Relaxed surfaces of WTa3C2 (P-3m1)

Miller indices refer to the conventional cell with roughly a = 6.2 Å, c = 4.9 Å. A slab's termination, or an adsorbate's site, needn't be the most stable one. Unless it was free, the lattice is the bulk crystal's, which may come from another functional.

A (0001) slab (8 C, 12 Ta and 4 W atoms), relaxed in RPBE:
24
Lattice="6.2441 0 0 -3.122 5.4075 0 0 0 22.29" pbc="T T F"
Ta 1.554 0.897 7.467
Ta 4.69 0.897 7.467
Ta 3.122 3.613 7.467
W 0 3.605 7.582
C 0 0 8.695
C 3.122 0.014 8.684
C 1.573 2.697 8.684
C 4.671 2.697 8.684
Ta 0 1.808 9.936
W 3.122 1.803 9.872
Ta -1.556 4.504 9.936
Ta 1.556 4.504 9.936
Ta 1.566 0.904 12.354
Ta 4.678 0.904 12.354
W 0 3.605 12.418
Ta 3.122 3.6 12.354
C 0 0 13.595
C -1.549 2.711 13.606
C 1.549 2.711 13.606
C 0 5.393 13.606
W 3.122 1.803 14.708
Ta 0 1.794 14.823
Ta -1.568 4.51 14.823
Ta 1.568 4.51 14.823

A (0001) slab with H added as an adsorbate (8 C, 1 H, 12 Ta and 4 W atoms), relaxed in RPBE with the first 12 atoms held:
25
Lattice="6.2441 0 0 -3.122 5.4075 0 0 0 22.29" pbc="T T F"
Ta 1.554 0.897 6.217
Ta 4.69 0.897 6.217
Ta 3.122 3.613 6.217
W 0 3.605 6.332
C 0 0 7.445
C 3.122 0.014 7.434
C 1.573 2.697 7.434
C 4.671 2.697 7.434
W 3.122 1.803 8.622
Ta 0 1.808 8.686
Ta -1.556 4.504 8.686
Ta 1.556 4.504 8.686
Ta 1.566 0.904 11.103
Ta 4.678 0.904 11.103
Ta 3.122 3.599 11.103
W 0 3.605 11.16
C -3.122 5.407 12.304
C -1.548 2.711 12.355
C 1.548 2.711 12.355
C 0 5.393 12.355
W 3.122 1.802 13.465
Ta 0 1.775 13.568
Ta -1.584 4.519 13.568
Ta 1.584 4.519 13.568
H 0 3.604 14.549

A (0001) slab with H added as an adsorbate (8 C, 1 H, 12 Ta and 4 W atoms), relaxed in RPBE with the first 12 atoms held:
25
Lattice="6.2441 0 0 -3.122 5.4075 0 0 0 22.29" pbc="T T F"
Ta 1.554 0.897 6.217
Ta 4.69 0.897 6.217
Ta 3.122 3.613 6.217
W 0 3.605 6.332
C 0 0 7.445
C 3.122 0.014 7.434
C 1.573 2.697 7.434
C 4.671 2.697 7.434
W 3.122 1.803 8.622
Ta 0 1.808 8.686
Ta -1.556 4.504 8.686
Ta 1.556 4.504 8.686
Ta 1.57 0.906 11.099
Ta 4.68 0.903 11.103
Ta 3.122 3.602 11.103
W -0.003 3.604 11.156
C 0.004 0.002 12.349
C -1.549 2.711 12.315
C 1.55 2.713 12.351
C 0.002 5.394 12.351
W 3.138 1.812 13.465
Ta -0.01 1.806 13.566
Ta -1.563 4.496 13.566
Ta 1.57 4.511 13.573
H 1.653 0.954 14.511
